Relaxed structures: amorphous SiO2/HfO2 with an oxide layer of 50% Ag and 50% La

Each slab has the added oxide between SiO2 below and HfO2 above. Learned potentials melted, quenched and relaxed it. DFT then relaxed only its middle, for up to 12 steps.

A slab (Ag4Hf24La4O104Si24), relaxed in r2SCAN:
160
Lattice="10.5 0 0 0 10.5 0 0 0 29" pbc="T T F"
O 0.8 4.905 5.304
O 2.121 7.28 5.288
O 0.813 2.128 5.65
O 3.674 9.359 5.593
O 4.831 1.484 5.698
O 10.127 7.461 5.659
O 3.021 3.514 5.765
Si 0.868 6.426 5.872
O 6.137 9.443 5.929
Si 1.425 3.586 6.053
O 0.05 10.174 6.062
Si 4.831 10.38 6.172
Si 3.241 7.932 6.26
O 5.405 4.219 6.438
O 4.287 6.705 6.444
Si 4.372 2.923 6.453
Si 9.913 8.779 6.613
O 6.742 6.724 6.681
Si 0.687 0.964 6.799
O 8.355 8.876 6.843
Si 6.857 8.357 6.925
Si 5.452 5.758 7.051
O 2.126 0.716 7.542
O 1.055 6.288 7.49
O 1.073 3.748 7.628
O 2.691 8.242 7.777
O 4.603 10.493 7.764
O 10.264 1.556 8.023
O 4.023 2.496 7.996
O 0.096 8.623 8.075
Si 3.498 0.993 8.394
Si 1.317 7.613 8.38
O 6.269 8.581 8.411
O 5.309 5.519 8.658
Si 0.381 2.865 8.782
O 9.597 3.671 9.375
O 7.67 6.074 9.766
O 6.905 3.686 9.864
Si 6.304 5.182 9.88
O 1.588 7.471 9.931
Si 6.676 8.915 9.934
O 3.424 1.038 9.989
O 1.193 2.237 10.015
O 8.262 8.475 10.202
O 6.63 10.483 10.197
Si 8.402 3.334 10.422
Ag 10.078 10.313 10.409
O 8.343 1.744 10.669
Si 8.448 6.982 10.858
Si 2.52 2.018 10.98
O 9.961 6.566 11.04
O 5.731 8.171 11.041
O 2.98 3.57 11.308
O 5.573 5.569 11.269
Si 0.949 7.066 11.349
Si 7.259 0.785 11.477
O 8.691 4.039 11.852
O 1.841 5.92 11.977
Si 5.986 6.92 12.087
O 0.83 8.384 12.215
O 2.412 1.213 12.336
O 7.631 6.931 12.268
O 8.433 10.405 12.268
O 6.139 1.25 12.468
O 0.693 3.639 12.549
Si 2.155 4.385 12.488
Si 9.685 3.664 13.108
O 5.297 6.983 13.514
La 4.16 0.396 13.6
O 9.218 2.14 13.634
Si 9.104 0.497 13.663
Si 0.935 9 13.722
O 0.106 10.385 13.693
O 2.871 4.497 13.903
O 2.459 9.25 14.004
O 9.455 4.595 14.368
O 5.738 3.914 14.78
O 0.156 8.013 14.769
O 8.254 10.491 14.912
Ag 1.466 6.092 15.031
Hf 5.209 5.702 15.099
Ag 3.125 2.934 15.409
La 8.443 8.217 15.571
O 3.828 0.828 15.714
La 7.794 3.569 15.657
O 7.032 6.184 15.868
O 3.524 6.15 15.998
Ag 3.108 8.496 16.017
O 8.523 2.036 17.406
La 0.148 0.728 17.455
O 2.059 2.064 17.456
O 5.515 1.989 17.611
O 5.413 4.71 17.609
O 8.94 7.199 17.601
O 8.559 9.763 17.55
O 2.1 9.866 17.585
O 8.816 4.686 17.656
O 1.713 7.213 17.726
O 5.307 7.202 17.745
O 5.437 9.938 17.701
Hf 3.708 0.774 17.788
O 1.747 4.734 17.767
Hf 3.517 6.044 18.043
Hf 7.031 6.052 18.048
Hf 7.052 0.726 18.112
Hf 0.1 5.998 18.191
O 0.072 2.268 19.185
Hf 1.889 3.269 19.151
Hf 5.368 3.342 19.181
Hf 8.833 3.308 19.207
Hf 5.3 8.621 19.238
Hf 1.842 8.671 19.226
Hf 8.873 8.623 19.252
O 3.661 2.193 19.36
O 7.131 7.502 19.441
O 3.541 7.482 19.489
O 0.077 9.957 19.549
O 7.128 2.186 19.56
O 3.632 4.709 19.621
O 7.088 4.745 19.642
O 0.061 7.432 19.582
O 3.624 10.007 19.644
O 0.016 4.727 19.713
O 7.123 9.998 19.725
O 1.847 3.595 21.329
O 5.344 3.597 21.331
O 8.846 3.591 21.333
O 1.846 8.843 21.345
O 5.345 8.844 21.346
O 8.845 8.84 21.344
O 1.847 0.869 21.533
O 5.349 0.869 21.535
O 8.847 0.864 21.538
O 1.846 6.121 21.53
O 5.351 6.121 21.535
O 8.848 6.119 21.531
Hf 0.097 5.006 21.815
Hf 3.597 5.009 21.815
Hf 7.099 5.007 21.819
Hf 0.098 10.255 21.829
Hf 3.597 10.256 21.829
Hf 7.096 10.254 21.831
Hf 1.848 2.345 22.915
Hf 5.347 2.345 22.916
Hf 8.848 2.34 22.917
Hf 1.847 7.588 22.924
Hf 5.349 7.59 22.926
Hf 8.849 7.587 22.924
O 0.098 1.197 23.347
O 3.597 1.198 23.346
O 0.1 3.635 23.286
O 3.593 3.637 23.286
O 7.093 3.634 23.288
O 0.096 6.441 23.346
O 3.597 6.442 23.345
O 7.102 6.441 23.349
O 0.097 8.882 23.3
O 3.596 8.882 23.3
O 7.092 8.881 23.302
O 7.097 1.196 23.351

A slab (Ag4Hf24La4O104Si24), relaxed in r2SCAN:
160
Lattice="10.5 0 0 0 10.5 0 0 0 29" pbc="T T F"
O 8.537 1.519 5.221
O 7.318 6.586 5.323
O 7.627 9.33 5.257
O 8.149 4.062 5.496
O 9.685 7.836 5.453
O 0.241 3.421 5.564
O 1.026 5.926 5.727
Si 9.214 2.897 5.88
O 5.529 4.662 5.868
Si 8.112 7.9 5.887
Si 7.677 0.293 5.952
O 2.837 4.144 6.115
Si 7.079 5.138 6.058
Si 0.442 7.311 6.306
O 6.146 0.677 6.385
Si 1.261 4.443 6.365
O 1.574 8.473 6.572
Si 4.309 4.074 6.794
O 4.557 2.524 7.106
O 8.451 0.153 7.37
O 9.367 2.627 7.478
O 7.882 7.853 7.508
O 7.405 5.312 7.649
Si 5.653 1.527 7.705
O 10.353 6.924 7.757
O 3.285 7.091 7.869
O 0.984 4.418 7.985
Si 2.449 8.462 7.955
Si 8.473 1.536 8.238
O 4.376 4.827 8.228
O 7.002 2.208 8.308
O 3.362 9.729 8.303
Si 7.291 6.694 8.497
O 5.745 7.101 8.646
Si 4.351 6.326 8.804
O 5.237 0.703 9.013
O 1.479 8.404 9.233
Si 0.092 7.592 9.267
Si 0.426 4.656 9.493
O 9.17 1.05 9.578
Si 4.033 10.342 9.622
O 9.429 4.072 9.798
O 7.961 6.256 9.93
O 9.623 8.761 9.906
O 0.315 6.197 10.055
O 2.986 0.868 10.282
O 3.726 6.367 10.285
O 1.481 3.916 10.473
Si 9.56 10.293 10.549
Si 8.295 4.826 10.71
O 4.585 9.24 10.655
O 6.968 3.93 10.968
O 0.507 0.327 11.056
Ag 7.484 1.827 11.322
Si 1.97 0.771 11.536
O 8.4 10.375 11.645
O 6.823 8.133 11.832
Si 3.259 6.442 11.85
Si 1.982 3.857 12.007
Si 5.314 8.628 11.984
O 8.963 5.017 12.223
O 2.204 2.249 12.305
O 3.284 4.808 12.258
O 1.926 7.135 12.366
O 4.485 7.303 12.548
O 2.495 10.218 12.596
Ag 6.29 3.632 12.989
O 0.892 4.394 13.059
Ag 6.672 6.201 13.05
O 5.426 9.781 13.141
Si 9.833 4.339 13.442
O 9.514 2.757 13.69
La 7.8 9.329 13.665
O 10.056 10.448 13.822
La 1.332 8.71 14.043
La 4.016 0.82 14.112
Si 9.554 1.311 14.534
O 7.761 7.201 14.726
O 7.934 1.078 14.788
O 9.607 5.25 14.762
O 6.022 3.748 15.04
O 2.814 9.84 15.157
Si 8.958 6.555 15.573
O 10.053 7.788 15.775
O 10.292 1.469 15.94
O 5.334 1.103 15.992
Hf 6.882 2.34 16.026
Ag 2.004 1.062 16.336
O 8.604 5.989 17.064
O 8.458 2.852 17.436
La 4.509 4.744 17.427
O 3.27 2.579 17.512
O 3.258 6.741 17.598
O 5.921 6.635 17.713
O 0.737 9.924 17.748
O 8.733 9.955 17.653
O 5.937 2.79 17.787
O 3.459 9.867 17.831
O 0.563 2.993 17.885
O 0.522 6.358 17.88
Hf 10.026 8.279 17.899
O 5.957 9.817 17.883
Hf 9.891 1.162 17.996
Hf 4.637 1.049 18.09
Hf 9.93 4.636 18.111
Hf 4.591 8.188 18.235
O 3.087 4.652 19.248
O 8.448 7.976 19.161
Hf 7.372 9.864 19.245
Hf 2.071 2.883 19.271
Hf 7.256 2.926 19.319
Hf 2.033 6.423 19.273
Hf 7.154 6.361 19.257
Hf 2.065 9.915 19.346
O 8.433 1.212 19.446
O 8.44 4.681 19.405
O 3.204 1.161 19.609
O 0.651 1.129 19.695
O 5.924 1.159 19.732
O 5.937 4.659 19.687
O 3.211 8.148 19.714
O 0.657 8.211 19.681
O 0.625 4.673 19.792
O 5.958 8.117 19.801
O 1.817 2.898 21.419
O 7.065 2.903 21.398
O 1.816 6.403 21.422
O 7.063 6.407 21.401
O 1.817 9.905 21.42
O 7.062 9.914 21.397
O 4.536 2.905 21.602
O 9.79 2.9 21.606
O 4.534 6.407 21.598
O 9.79 6.404 21.609
O 4.534 9.906 21.6
O 9.79 9.902 21.604
Hf 0.408 1.151 21.901
Hf 5.653 1.156 21.881
Hf 0.405 4.651 21.904
Hf 5.652 4.656 21.882
Hf 0.406 8.154 21.903
Hf 5.651 8.158 21.88
Hf 3.072 2.902 23.001
Hf 8.313 2.901 22.987
Hf 3.072 6.404 23.001
Hf 8.313 6.404 22.988
Hf 3.072 9.904 23.002
Hf 8.313 9.905 22.985
O 1.777 1.156 23.378
O 4.221 1.153 23.418
O 7.021 1.16 23.358
O 9.463 1.151 23.42
O 1.775 4.653 23.378
O 4.219 4.655 23.416
O 7.02 4.658 23.355
O 9.459 4.651 23.419
O 1.776 8.155 23.378
O 4.221 8.154 23.417
O 7.021 8.163 23.351
O 9.46 8.155 23.421

A slab (Ag4Hf24La4O104Si24), relaxed in r2SCAN:
160
Lattice="10.5 0 0 0 10.5 0 0 0 29" pbc="T T F"
O 0.289 7.352 5.398
O 8.168 8.371 5.397
O 5.524 9.154 5.528
O 7.539 0.433 5.557
O 8.546 5.795 5.606
O 2.95 8.216 5.603
O 7.878 3.098 5.932
Si 9.219 7.242 5.931
Si 7.068 9.426 5.998
O 3.415 0.221 6.259
O 9.895 1.526 6.325
O 10.325 4.081 6.303
Si 1.636 7.568 6.325
Si 4.06 9.236 6.258
Si 8.265 1.59 6.434
Si 8.732 4.411 6.425
O 1.94 2.366 6.452
Si 0.412 2.685 6.868
O 2.099 6.208 7.097
Si 2.875 1.327 7.303
O 9.375 7.399 7.549
O 1.203 8.597 7.514
O 7.112 9.356 7.63
O 4.313 8.902 7.809
O 4.19 2.051 7.948
O 7.849 1.303 8.012
O 8.316 4.594 7.969
O 6.327 6.698 7.985
Si 10.303 8.498 8.312
O 9.588 9.929 8.262
O 1.874 0.763 8.493
O 0.317 2.795 8.497
O 5.764 4.244 8.498
O 3.12 4.274 8.523
Si 6.978 5.303 8.632
Si 2.657 5.803 8.572
Si 5.142 7.674 8.62
Si 8.041 10.284 8.598
Si 4.426 3.384 8.851
O 3.954 6.67 9.028
Si 0.929 1.652 9.518
O 1.515 5.996 9.692
O 10.373 8.075 9.853
O 5.78 8.196 10.021
O 7.481 5.635 10.127
O 7.602 10.125 10.118
O 4.527 3.094 10.439
O 1.685 2.776 10.473
O 0.25 0.663 10.598
Si 0.624 6.895 10.69
Si 6.323 9.461 10.847
O 5.068 10.448 10.945
O 9.937 5.949 11.281
Si 8.353 5.612 11.485
O 1.479 7.741 11.755
O 2.827 0.885 11.885
Si 2.043 2.33 11.947
Si 4.643 3.36 12.041
Si 4.385 0.511 12.296
O 8.117 4.293 12.357
O 7.715 6.809 12.416
O 6.829 9.17 12.358
O 5.33 4.684 12.526
O 5.161 1.903 12.617
O 3.065 3.39 12.635
Ag 3.573 7.804 12.575
La 0.78 9.885 12.563
Ag 9.688 3.096 12.687
O 0.9 2.034 13.053
Si 7.849 8.238 13.195
O 9.372 8.745 13.357
O 4.12 9.898 13.413
La 6.516 5.357 14.338
O 1.05 7.584 14.576
O 7.473 7.9 14.734
O 6.804 0.567 14.949
O 8.97 5.551 14.958
Ag 2.919 6.769 15.008
Ag 5.314 9.015 14.965
La 2.439 2.462 15.156
O 4.733 2.576 15.174
O 7.335 3.111 15.227
O 1.258 0.439 15.335
Hf 9.813 7.475 15.265
Si 6.165 1.944 15.47
Hf 9.271 3.698 15.631
O 4.621 5.673 15.617
O 0.72 4.07 15.771
O 9.959 9.137 16.671
O 9.508 1.904 16.922
La 7.999 10.397 16.913
O 5.958 1.429 17.131
O 10.258 6.671 17.096
O 2.831 3.891 17.239
O 5.961 9.084 17.173
O 2.824 9.169 17.223
Hf 1.15 10.351 17.206
O 2.874 1.218 17.297
O 2.709 6.389 17.418
O 9.066 4.45 17.485
Hf 1.101 5.136 17.531
O 6.702 6.299 17.451
O 6.369 4.045 17.556
Hf 4.511 5.099 17.551
Hf 4.439 10.301 17.736
Si 7.634 5.015 18.216
Hf 2.669 2.524 18.824
Hf 9.567 2.565 18.834
Hf 9.84 7.74 18.781
Hf 2.711 7.785 18.85
Hf 6.305 7.781 18.782
O 8.082 8.757 18.774
Hf 6.18 2.494 18.907
O 0.874 3.641 18.873
O 0.961 8.89 18.895
O 0.865 1.109 19.028
O 4.431 3.578 19.086
O 7.964 1.167 19.171
O 4.576 6.354 19.188
O 4.466 8.882 19.179
O 4.523 1.056 19.317
O 8.134 6.219 19.305
O 0.968 6.328 19.317
O 7.845 3.724 19.37
O 2.737 2.211 20.938
O 6.233 2.208 20.936
O 9.736 2.206 20.936
O 2.729 7.459 20.932
O 6.236 7.457 20.934
O 9.739 7.456 20.934
O 2.735 4.933 21.128
O 6.237 4.931 21.128
O 9.736 4.928 21.123
O 2.736 10.185 21.129
O 6.236 10.181 21.126
O 9.736 10.18 21.125
Hf 0.987 0.801 21.419
Hf 4.487 0.801 21.42
Hf 7.987 0.798 21.419
Hf 4.486 6.048 21.416
Hf 7.987 6.048 21.417
Hf 0.985 6.05 21.416
Hf 2.735 3.465 22.521
Hf 6.236 3.463 22.519
Hf 9.736 3.464 22.518
Hf 2.734 8.713 22.517
Hf 6.235 8.714 22.516
Hf 9.736 8.713 22.517
O 0.986 2.173 22.892
O 4.487 2.174 22.893
O 7.985 2.172 22.888
O 0.983 4.615 22.945
O 4.485 4.615 22.946
O 7.987 4.614 22.947
O 0.985 7.422 22.89
O 4.482 7.423 22.884
O 7.987 7.422 22.886
O 0.984 9.864 22.946
O 4.486 9.864 22.946
O 7.985 9.863 22.945

A slab (Ag4Hf24La4O104Si24), relaxed in r2SCAN:
160
Lattice="10.5 0 0 0 10.5 0 0 0 29" pbc="T T F"
O 8.62 4.161 5.248
O 5.714 4.137 5.44
O 0.747 5.16 5.406
O 2.702 7.331 5.533
O 5.277 7.773 5.72
O 3.892 2.138 5.868
Si 7.195 4.681 5.918
O 7.341 6.293 5.857
O 3.81 9.864 6.045
Si 10.064 4.243 6.068
Si 2.022 5.938 6.123
O 3.202 4.806 6.156
Si 4.367 3.67 6.291
Si 3.845 8.242 6.288
O 0.061 2.708 6.417
O 7.486 8.92 6.506
Si 6.628 7.547 6.574
O 9.301 0.423 6.686
Si 3.911 0.792 6.826
Si 8.727 9.537 7.337
O 9.757 8.275 7.419
Si 9.943 1.676 7.541
O 7.202 4.192 7.456
O 9.688 4.899 7.519
O 1.394 6.51 7.505
O 2.667 0.768 7.837
O 5.21 1.019 7.822
O 4.679 3.568 7.88
O 3.847 7.892 7.892
O 6.277 7.185 8.141
Si 0.535 7.675 8.226
Si 8.517 4.153 8.376
O 8.979 2.593 8.493
O 1.433 8.998 8.47
O 0.371 0.977 8.672
Si 5.148 2.332 8.809
O 8.257 10.079 8.788
Si 1.675 0.043 8.874
Si 4.896 7.31 8.998
O 6.516 2.688 9.604
O 8.226 4.968 9.693
O 4.486 5.901 9.705
O 0.162 7.036 9.664
O 4.05 2.107 9.97
O 4.722 8.331 10.209
Si 7.975 10.254 10.384
O 2.016 0.101 10.471
O 6.33 10.258 10.5
O 8.179 1.26 11.06
Si 7.091 2.458 11.111
O 2.224 6.054 11.098
Si 0.603 6.343 11.058
Si 3.799 5.69 11.159
O 10.289 4.928 11.263
Si 8.636 4.978 11.258
Si 5.307 9.338 11.296
O 8.734 9.294 11.361
Si 4.194 2.6 11.497
O 3.848 4.151 11.634
O 7.93 3.621 11.83
Si 2.61 0.314 11.961
O 5.713 2.264 12.014
O 8.032 6.218 11.994
O 4.079 10.108 11.982
O 3 1.879 12.306
O 0.252 7.251 12.319
O 4.583 6.409 12.365
O 6.058 8.543 12.488
La 8.682 7.934 13.224
O 1.751 10.355 13.238
Ag 1.984 8.035 13.255
Si 5.375 7.361 13.424
Ag 7.929 0.828 13.507
O 4.131 8.058 14.229
La 2.067 4.312 14.284
O 6.545 6.893 14.376
O 0.874 2.353 14.582
Ag 6.188 3.369 14.701
Ag 4.969 0.503 14.767
O 4.216 4.175 14.95
Hf 1.761 0.695 15.177
O 0.074 5.056 15.158
O 6.822 10.048 15.191
O 7.856 2.154 15.317
O 2.111 6.896 15.46
O 9.467 7.862 15.528
O 3.393 1.62 15.684
Si 3.346 7.925 15.677
O 2.782 9.422 16.062
La 9.865 3.069 16.364
Hf 0.105 6.515 16.451
La 7.097 8.043 16.49
O 0.408 0.463 16.613
Hf 7.054 0.912 16.811
Hf 4.094 3.371 16.828
O 4.475 7.763 16.826
O 2.04 3.708 16.877
O 9.077 5.37 17.386
O 5.683 2.301 17.521
O 8.256 9.906 17.457
O 4.889 5.032 17.625
O 8.394 2.046 17.849
O 5.346 10.361 17.849
O 1.491 5.984 17.941
Hf 10.175 9.717 18.023
Hf 3.615 9.268 18.154
O 9.738 7.724 18.342
O 1.582 8.828 18.447
O 6.838 7.248 18.614
O 3.452 2.734 18.844
O 0.05 2.99 18.941
Hf 1.793 3.96 18.887
Hf 5.222 6.111 19.141
Hf 8.641 6.177 19.123
Hf 5.031 1.406 19.293
O 3.741 7.667 19.338
Hf 1.748 7.059 19.546
O 3.577 0.042 19.728
O 10.075 0.281 19.678
Hf 8.917 1.983 19.701
O 6.953 5.089 19.803
O 3.151 5.317 19.818
O 6.962 1.147 19.853
O 0.014 5.577 19.885
O 1.658 3.635 21.396
O 5.157 3.64 21.394
O 8.665 3.635 21.396
O 1.661 8.884 21.404
O 5.16 8.889 21.402
O 8.669 8.884 21.405
O 1.657 0.912 21.599
O 5.159 0.914 21.594
O 8.661 0.911 21.598
O 1.66 6.163 21.597
O 5.161 6.167 21.589
O 8.662 6.164 21.594
Hf 3.41 5.052 21.878
Hf 6.91 5.053 21.877
Hf 10.411 5.05 21.882
Hf 3.407 10.301 21.887
Hf 6.909 10.302 21.886
Hf 10.411 10.299 21.89
Hf 1.658 2.39 22.984
Hf 5.158 2.39 22.978
Hf 8.659 2.388 22.982
Hf 1.661 7.635 22.988
Hf 5.162 7.637 22.984
Hf 8.664 7.634 22.987
O 6.907 3.684 23.348
O 3.409 1.244 23.409
O 6.907 1.244 23.407
O 10.407 1.242 23.412
O 3.408 3.685 23.353
O 10.408 3.683 23.358
O 3.414 6.49 23.406
O 6.911 6.49 23.405
O 10.41 6.489 23.41
O 3.409 8.933 23.36
O 6.912 8.932 23.358
O 10.414 8.931 23.367

A slab (Ag4Hf24La4O104Si24), relaxed in r2SCAN:
160
Lattice="10.5 0 0 0 10.5 0 0 0 29" pbc="T T F"
O 6.755 5.609 5.335
O 3.919 6.022 5.325
O 9.316 6.219 5.342
O 10.026 8.776 5.341
O 8.464 3.611 5.509
O 1.366 6.71 5.507
O 8.96 0.891 5.724
Si 8.218 5.173 5.908
Si 10.4 7.28 5.909
O 2.693 2.35 6.022
Si 5.292 5.45 6.008
O 5.055 3.831 6.076
O 0.951 0.298 6.189
Si 9.948 10.167 6.191
Si 8.991 2.382 6.428
Si 2.692 6.386 6.359
O 4.995 1.237 6.716
Si 4.161 2.634 6.693
O 0.071 2.704 6.7
Si 1.38 1.749 6.787
O 3.12 7.67 7.253
O 5.299 9.043 7.327
O 5.401 6.365 7.375
O 2.547 5.173 7.452
O 8.339 5.241 7.527
O 10.437 7.407 7.54
O 9.418 9.768 7.69
Si 5.199 0.071 7.842
O 8.08 2.36 7.782
Si 4.609 7.704 7.91
O 3.86 3.095 8.216
O 1.715 1.569 8.351
O 6.625 0.3 8.55
Si 9.597 8.398 8.54
O 3.906 0.121 8.82
Si 3.162 4.442 8.78
O 8.208 7.57 8.809
Si 7.291 1.696 9.003
Si 8.342 5.941 8.968
O 1.634 6.605 9.408
Si 2.646 0.868 9.477
O 1.7 4.047 9.495
O 4.291 7.815 9.492
O 6.16 2.743 9.595
O 9.753 5.418 9.61
O 3.808 5.427 9.93
O 7.094 5.505 9.905
Si 0.81 5.315 10.034
O 10.359 8.533 9.975
Si 3.062 6.939 10.105
O 1.716 10.235 10.115
O 7.967 1.529 10.509
O 3.218 1.765 10.714
Si 1.137 8.976 10.893
Si 6.724 2.469 11.127
O 2.397 7.924 11.283
Si 7.034 5.382 11.535
O 0.937 5.374 11.634
O 7.295 3.773 11.877
O 5.613 1.695 11.993
Si 4.024 1.268 12.077
O 5.596 5.73 12.228
O 8.189 6.264 12.171
O 3.911 10.165 12.233
O 0.606 9.518 12.33
Ag 2.658 4.069 12.507
Ag 0.743 1.444 12.884
O 3.349 2.002 13.337
La 9.934 5.567 13.374
O 0.566 3.446 13.714
Si 5.272 5.892 13.839
Hf 3.56 9.057 13.836
O 4.333 7.237 13.938
Si 0.22 9.195 13.919
O 10.058 7.752 14.031
O 4.478 4.61 14.444
O 9.806 10.423 14.42
Ag 7.768 7.865 14.551
O 1.69 9.145 14.671
O 6.611 6.011 14.758
Ag 2.601 5.272 15.085
O 4.366 10.102 15.137
Si 0.445 3.337 15.341
La 4.233 1.866 15.597
O 9.541 2.59 15.594
Hf 8.408 0.907 15.671
O 0.559 5.021 15.727
O 6.711 1.9 15.753
O 7.464 9.543 15.876
O 1.721 2.636 16.032
La 6.389 5.565 17.09
La 1.497 9.243 17.402
O 2.843 0.821 17.514
O 5.085 3.55 17.501
O 10.408 7.374 17.537
O 8.059 0.724 17.645
O 7.774 3.878 17.625
O 5.498 7.742 17.58
O 5.422 0.551 17.725
O 0.146 0.651 17.661
Hf 6.612 9.432 17.662
Hf 1.052 5.665 17.771
O 10.475 3.862 17.887
O 2.651 6.962 17.946
Hf 6.708 2.252 18.029
Hf 1.442 2.283 18.123
O 2.469 4.244 18.187
O 8.124 9.072 18.925
O 8.113 5.962 19.012
Hf 4.006 0.48 19.224
Hf 9.393 0.515 19.238
Hf 9.056 4.072 19.23
Hf 4.189 7.624 19.162
O 2.947 9.264 19.198
Hf 4.078 3.838 19.264
Hf 9.363 7.519 19.257
O 4.985 5.704 19.53
O 2.868 2.179 19.614
O 8.11 2.26 19.562
O 5.425 2.254 19.711
O 0.19 5.777 19.668
O 0.082 9.271 19.688
O 5.429 9.29 19.687
O 0.157 2.135 19.756
O 4.215 0.492 21.357
O 9.465 0.497 21.354
O 4.219 3.993 21.357
O 9.468 3.998 21.356
O 4.221 7.498 21.36
O 9.472 7.49 21.357
O 1.49 0.492 21.55
O 6.739 0.493 21.553
O 1.494 3.993 21.552
O 6.743 3.994 21.551
O 1.498 7.492 21.551
O 6.746 7.491 21.553
Hf 0.376 2.243 21.838
Hf 5.625 2.244 21.841
Hf 0.378 5.743 21.841
Hf 5.629 5.742 21.841
Hf 0.378 9.241 21.837
Hf 5.626 9.241 21.842
Hf 2.961 0.491 22.939
Hf 8.21 0.493 22.939
Hf 2.961 3.99 22.941
Hf 8.213 3.993 22.94
Hf 2.964 7.491 22.942
Hf 8.215 7.492 22.941
O 4.252 2.242 23.309
O 9.503 2.245 23.307
O 4.256 5.74 23.31
O 9.506 5.742 23.313
O 4.256 9.243 23.315
O 9.505 9.245 23.305
O 1.812 2.24 23.367
O 7.062 2.244 23.368
O 1.815 5.743 23.371
O 7.066 5.742 23.37
O 1.813 9.24 23.366
O 7.064 9.241 23.367

A slab (Ag4Hf24La4O104Si24), relaxed in r2SCAN:
160
Lattice="10.5 0 0 0 10.5 0 0 0 29" pbc="T T F"
O 10.09 9.16 5.443
O 9.346 1.275 5.527
O 10.116 6.56 5.513
O 9.196 4.045 5.659
O 2.081 8.043 5.753
Si 0.441 7.893 6.025
O 7.469 5.895 6.193
Si 9.2 10.285 6.219
Si 9.087 5.543 6.304
O 4.703 9.292 6.343
O 7.614 9.796 6.316
Si 9.341 2.633 6.448
O 5.853 1.203 6.509
O 4.55 5.86 6.5
Si 3.198 8.731 6.825
Si 6.062 10.117 6.855
O 5.995 3.833 6.97
Si 6.083 5.442 6.967
O 8.076 2.392 7.428
O 0.166 2.857 7.35
O 2.293 9.936 7.419
Si 6.465 2.39 7.453
O 10.027 10.475 7.624
Si 3.392 6.002 7.701
O 0.282 7.858 7.666
O 1.754 5.787 7.768
O 9.614 5.577 7.881
O 3.493 7.612 7.978
Si 1.002 10.329 8.319
O 6.267 6.156 8.41
Si 0.398 6.431 8.477
O 6.15 9.936 8.471
O 3.85 4.76 8.671
O 1.461 1.271 8.9
Si 0.568 2.601 8.892
O 6.029 2.026 8.97
O 1.454 3.794 9.456
O 0.894 9.304 9.538
Si 6.275 0.583 9.658
O 9.786 2.291 9.818
Si 2.953 4.144 9.891
Si 6.734 6.391 9.998
O 0.218 6.473 10.056
O 8.185 7.158 10.344
O 7.677 0.728 10.454
O 4.992 0.245 10.584
O 3.662 2.873 10.579
O 5.48 7.263 10.648
O 6.756 4.956 10.736
O 2.781 7.805 10.889
Si 1.543 8.887 10.918
Si 8.871 1.731 11.051
O 2.758 5.199 11.091
Si 9.655 7.052 11.191
O 2.376 10.215 11.385
Si 4.242 7.61 11.616
O 8.374 3.12 11.742
O 0.221 8.331 11.719
Si 3.949 10.433 11.751
O 5.936 2.71 11.889
Si 4.367 2.695 12.027
Si 7.022 3.951 12.011
O 9.671 0.896 12.16
O 4.481 9.036 12.4
O 3.811 1.295 12.634
O 9.49 6.33 12.581
Ag 1.257 1.518 12.671
Si 3.051 5.224 12.672
O 4.053 6.517 12.817
O 3.921 3.885 13.059
O 6.793 4.661 13.412
O 1.84 5.314 13.674
O 1.249 9.934 14.03
Ag 8.022 6.742 14.105
La 1.022 7.546 14.325
La 9.524 0.162 14.517
Ag 0.968 3.565 14.601
Ag 5.446 8.53 14.653
O 4.868 0.257 14.766
O 7.384 0.043 14.994
La 5.41 4.629 15.315
O 2.95 8.042 15.481
La 2.768 0.059 15.564
Si 6.128 0.839 15.573
O 10.223 2.138 15.597
O 6.433 6.808 15.598
O 9.9 8.35 15.598
O 6.397 2.464 15.71
O 2.937 2.42 15.796
O 4.328 6.008 17.087
O 5.881 0.598 17.196
O 1.152 6.713 17.297
O 8.167 3.929 17.42
O 1.184 4.077 17.396
O 8.466 6.6 17.395
Hf 6.667 7.674 17.405
O 1.422 9.28 17.391
Hf 9.972 2.843 17.451
Hf 3.047 7.603 17.459
O 4.812 8.73 17.518
O 8.149 9.097 17.488
O 4.812 3.498 17.645
Hf 9.998 7.957 17.599
Hf 2.767 2.746 17.692
Hf 6.676 2.498 17.934
O 8.579 1.439 17.958
O 0.936 1.63 18.239
O 3.302 0.883 18.323
Hf 4.676 5.133 18.949
O 6.401 6.316 18.867
Hf 4.908 10.235 18.936
Hf 8.296 5.293 18.974
Hf 1.179 5.393 18.995
Hf 8.097 10.346 19.05
Hf 1.49 10.374 19.011
O 2.987 6.382 19.189
O 10.027 6.539 19.293
O 10.053 9.428 19.31
O 9.971 3.927 19.395
O 6.447 1.124 19.452
O 2.961 3.859 19.46
O 6.579 3.885 19.487
O 6.544 9.017 19.47
O 3.09 9.129 19.479
O 1.268 5.039 21.117
O 4.784 5.035 21.119
O 8.272 5.041 21.12
O 1.273 10.291 21.12
O 4.784 10.286 21.124
O 8.284 10.29 21.122
O 1.273 2.515 21.311
O 4.776 2.51 21.308
O 8.274 2.514 21.312
O 1.279 7.765 21.306
O 4.781 7.762 21.312
O 8.28 7.764 21.317
Hf 3.025 3.629 21.598
Hf 6.525 3.632 21.603
Hf 10.023 3.633 21.601
Hf 3.03 8.881 21.603
Hf 6.532 8.881 21.606
Hf 10.029 8.885 21.604
Hf 1.274 1.048 22.702
Hf 4.777 1.048 22.703
Hf 8.276 1.048 22.703
Hf 1.276 6.299 22.697
Hf 4.779 6.295 22.7
Hf 8.278 6.295 22.704
O 3.026 2.197 23.128
O 6.522 2.199 23.132
O 10.024 2.199 23.13
O 3.026 5.006 23.062
O 6.527 5.006 23.076
O 10.023 5.007 23.072
O 3.027 7.446 23.128
O 6.527 7.447 23.134
O 10.032 7.448 23.13
O 3.027 10.256 23.071
O 6.533 10.257 23.075
O 10.029 10.257 23.077
